Relaxed structures: Pm-3m TiIr3(111) on P-6m2 MoP(0001)

1 cell of TiIr3(111) on 3 of MoP(0001), with [1-10] along [1-100]; the film is strained by +3.0% and +3.0% in the plane and −1.2% along its normal. The learned potential PET-MAD placed the film on the substrate, for up to three pairs of terminations. DFT then relaxed up to 6 Å on each side of the interface, with the rest of the substrate held and the rest of the film rigid, and the same atoms of each slab alone.

The interface (18 Ir, 12 Mo, 12 P and 6 Ti atoms), relaxed in r2SCAN+rVV10:
48
Lattice="0 5.5932 0 -4.8438 -2.7966 0 0 0 38.4" pbc="T T F"
P -4.843 -0.935 7.101
P -3.228 1.862 7.101
P -1.614 4.659 7.101
Mo -3.23 -0.003 8.692
Mo -1.615 2.793 8.692
Mo 0 5.59 8.692
P -1.615 -0.932 10.28
P -3.229 1.864 10.28
P 0 1.864 10.28
Mo -3.229 0 11.876
Mo 0 0 11.876
Mo -1.615 2.797 11.876
P -1.617 -0.931 13.462
P -3.231 1.865 13.46
P -0.005 1.867 13.462
Mo -1.611 2.804 15.04
Mo -3.227 -0.016 15.054
Mo -0.011 0.007 15.054
P -3.231 1.855 16.566
P -0.017 1.88 16.709
P -1.601 4.662 16.73
Mo -3.242 0.09 18.216
Mo -1.786 2.699 18.183
Mo -4.71 2.784 18.226
Ir -3.317 1.747 20.346
Ir -3.297 -1.18 20.368
Ir -1.038 0.387 20.361
Ti -0.79 3.215 20.539
Ir -4.106 0.347 22.582
Ir -1.726 1.786 22.587
Ti -4.199 3.143 22.618
Ir -1.718 4.563 22.578
Ti -2.514 0.369 24.802
Ir -0.108 1.763 24.771
Ir -2.544 3.161 24.77
Ir -0.101 4.551 24.763
Ir -3.341 -1.041 26.958
Ir -0.919 0.357 26.958
Ir -3.341 1.755 26.958
Ti -0.919 3.154 26.958
Ir -4.146 0.358 29.16
Ir -1.726 1.755 29.161
Ti -4.156 3.158 29.216
Ir -1.725 4.551 29.16
Ti -2.528 0.353 31.2
Ir -0.098 1.726 31.288
Ir -2.57 3.15 31.288
Ir -0.093 4.58 31.289

The strained slab of Pm-3m TiIr3(111) alone (18 Ir and 6 Ti atoms), relaxed in r2SCAN+rVV10:
24
Lattice="0 5.5932 0 -4.8438 -2.7966 0 0 0 24" pbc="T T F"
Ir -3.354 -1.065 6.605
Ir -0.873 0.349 6.607
Ir -3.37 1.79 6.607
Ti -0.923 3.146 6.646
Ir -4.172 0.356 8.71
Ir -1.721 1.765 8.709
Ti -4.15 3.151 8.699
Ir -1.715 4.53 8.711
Ti -2.54 0.347 10.949
Ir -0.117 1.753 10.903
Ir -2.534 3.148 10.903
Ir -0.117 4.543 10.902
Ir -3.345 -1.048 13.09
Ir -0.923 0.35 13.09
Ir -3.345 1.748 13.09
Ti -0.923 3.146 13.09
Ir -4.151 0.351 15.293
Ir -1.73 1.748 15.293
Ti -4.161 3.151 15.349
Ir -1.729 4.544 15.292
Ti -2.533 0.346 17.332
Ir -0.102 1.719 17.42
Ir -2.574 3.143 17.42
Ir -0.097 4.573 17.422

The interface (18 Ir, 12 Mo, 12 P and 6 Ti atoms), relaxed in r2SCAN+rVV10:
48
Lattice="0 5.5932 0 -4.8438 -2.7966 0 0 0 38.4" pbc="T T F"
Mo -4.842 -2.796 7.18
Mo -3.228 0.001 7.18
Mo -1.613 2.797 7.18
P -4.843 -0.93 8.608
P -1.614 -0.93 8.608
P -3.228 1.867 8.608
Mo -3.229 0 10.274
Mo 0 0 10.274
Mo -1.615 2.797 10.274
P -1.615 -0.932 11.853
P -3.229 1.864 11.853
P 0 1.864 11.853
Mo -3.225 -0.001 13.455
Mo -4.84 2.796 13.452
Mo -1.611 2.796 13.467
P -3.207 1.868 15.045
P -0.008 1.879 15.045
P -1.617 4.643 15.046
Mo -3.225 0 16.616
Mo -4.839 2.797 16.578
Mo -1.609 2.796 16.734
P -4.771 -1.015 18.23
P -1.572 -0.83 18.228
P -3.334 1.85 18.232
Ti -1.61 2.793 20.263
Ir -4.093 -1.364 20.378
Ir -1.626 -0.079 20.376
Ir -3.972 1.423 20.378
Ir -2.378 1.397 22.496
Ir -0.035 2.819 22.494
Ir -2.437 4.139 22.495
Ti -0.003 5.582 22.509
Ti -3.231 -0.008 24.707
Ir -0.814 1.385 24.698
Ir -3.23 2.791 24.695
Ir -0.806 4.181 24.693
Ir -4.042 -1.411 26.877
Ir -1.62 -0.013 26.877
Ir -4.042 1.385 26.877
Ti -1.62 2.784 26.877
Ir -2.427 1.385 29.08
Ir -0.003 2.784 29.08
Ir -2.425 4.181 29.079
Ti -0.013 5.585 29.136
Ti -3.229 -0.017 31.119
Ir -0.799 1.357 31.207
Ir -3.27 2.78 31.207
Ir -0.794 4.21 31.209
